Relaxed crystal structures

Cs2CoPd2S4 (Fmmm), relaxed in HSE06:
{"group": "Fmmm", "cell": {"a": 6.344, "b": 10.28, "c": 14.854}, "sites": [["Cs", "8i", 0, 0, 0.3376], ["Co", "4a", 0, 0, 0], ["Pd", "8e", 0.25, 0.25, 0], ["S", "16m", 0, 0.1628, 0.1]]}

Cs2CoPd2Se4 (Fmmm), relaxed in HSE06:
{"group": "Fmmm", "cell": {"a": 6.587, "b": 10.758, "c": 15.181}, "sites": [["Cs", "8i", 0, 0, 0.3431], ["Co", "4a", 0, 0, 0], ["Pd", "8e", 0.25, 0.25, 0], ["Se", "16m", 0, 0.1638, 0.1042]]}

Rb2CoPd2S4 (Fmmm), relaxed in HSE06:
{"group": "Fmmm", "cell": {"a": 6.329, "b": 10.122, "c": 13.901}, "sites": [["Rb", "8i", 0, 0, 0.3382], ["Co", "4a", 0, 0, 0], ["Pd", "8e", 0.25, 0.25, 0], ["S", "16m", 0, 0.1633, 0.1076]]}

Cs2Ni2RhSe4 (C2/m), relaxed in HSE06:
{"group": "C2/m", "cell": {"a": 10.898, "b": 6.129, "c": 8.611, "beta": 113.4}, "sites": [["Cs", "4i", 0.4032, 0, 0.6937], ["Ni", "4e", 0.25, 0.25, 0], ["Rh", "2a", 0, 0, 0], ["Se", "4i", 0.1123, 0, 0.8036], ["Se", "4i", 0.2357, 0, 0.1962]]}

K2CoPt2S4 (Fmmm), relaxed in HSE06:
{"group": "Fmmm", "cell": {"a": 6.549, "b": 9.88, "c": 13.252}, "sites": [["K", "8i", 0, 0, 0.341], ["Co", "4a", 0, 0, 0], ["Pt", "8e", 0.25, 0.25, 0], ["S", "16m", 0, 0.17, 0.112]]}

Cs2Pd2RhSe4 (Fmmm), relaxed in HSE06:
{"group": "Fmmm", "cell": {"a": 6.556, "b": 10.955, "c": 15.098}, "sites": [["Cs", "8i", 0, 0, 0.345], ["Rh", "4a", 0, 0, 0], ["Pd", "8e", 0.25, 0.25, 0], ["Se", "16m", 0, 0.1685, 0.1068]]}

Cs2Ni2CoSe4 (P-1), relaxed in HSE06:
{"group": "P-1", "cell": {"a": 6.134, "b": 6.152, "c": 8.654, "alpha": 90.61, "beta": 110.13, "gamma": 119.49}, "sites": [["Cs", "2i", 0.2961, 0.3953, 0.6891], ["Ni", "1a", 0, 0, 0], ["Ni", "1c", 0, 0.5, 0], ["Co", "1d", 0.5, 0, 0], ["Se", "2i", 0.0354, 0.7643, 0.807], ["Se", "2i", 0.2873, 0.8937, 0.1932]]}

Cs2CoPd2Se4 (Fmmm), relaxed in HSE06:
{"group": "Fmmm", "cell": {"a": 6.612, "b": 10.791, "c": 15.436}, "sites": [["Cs", "8i", 0, 0, 0.3388], ["Co", "4a", 0, 0, 0], ["Pd", "8e", 0.25, 0.25, 0], ["Se", "16m", 0, 0.1736, 0.106]]}

K2CoPt2S4 (C2/m), relaxed in r2SCAN+U:
{"group": "C2/m", "cell": {"a": 6.539, "b": 13.134, "c": 5.713, "beta": 120.16}, "sites": [["K", "4g", 0, 0.342, 0], ["Co", "2a", 0, 0, 0], ["Pt", "2c", 0, 0, 0.5], ["Pt", "2d", 0, 0.5, 0.5], ["S", "8j", 0.1812, 0.1144, 0.3417]]}

K2CoPt2S4 (C2/m), relaxed in HSE06:
{"group": "C2/m", "cell": {"a": 6.555, "b": 13.257, "c": 5.728, "beta": 120.68}, "sites": [["K", "4g", 0, 0.3407, 0], ["Co", "2a", 0, 0, 0], ["Pt", "2c", 0, 0, 0.5], ["Pt", "2d", 0, 0.5, 0.5], ["S", "8j", 0.1794, 0.1119, 0.3403]]}

Rb2CoPd2S4 (C2/m), relaxed in HSE06:
{"group": "C2/m", "cell": {"a": 6.33, "b": 13.957, "c": 5.92, "beta": 121.15}, "sites": [["Rb", "4g", 0, 0.3382, 0], ["Co", "2a", 0, 0, 0], ["Pd", "2c", 0, 0, 0.5], ["Pd", "2d", 0, 0.5, 0.5], ["S", "8j", 0.1663, 0.1071, 0.3267]]}
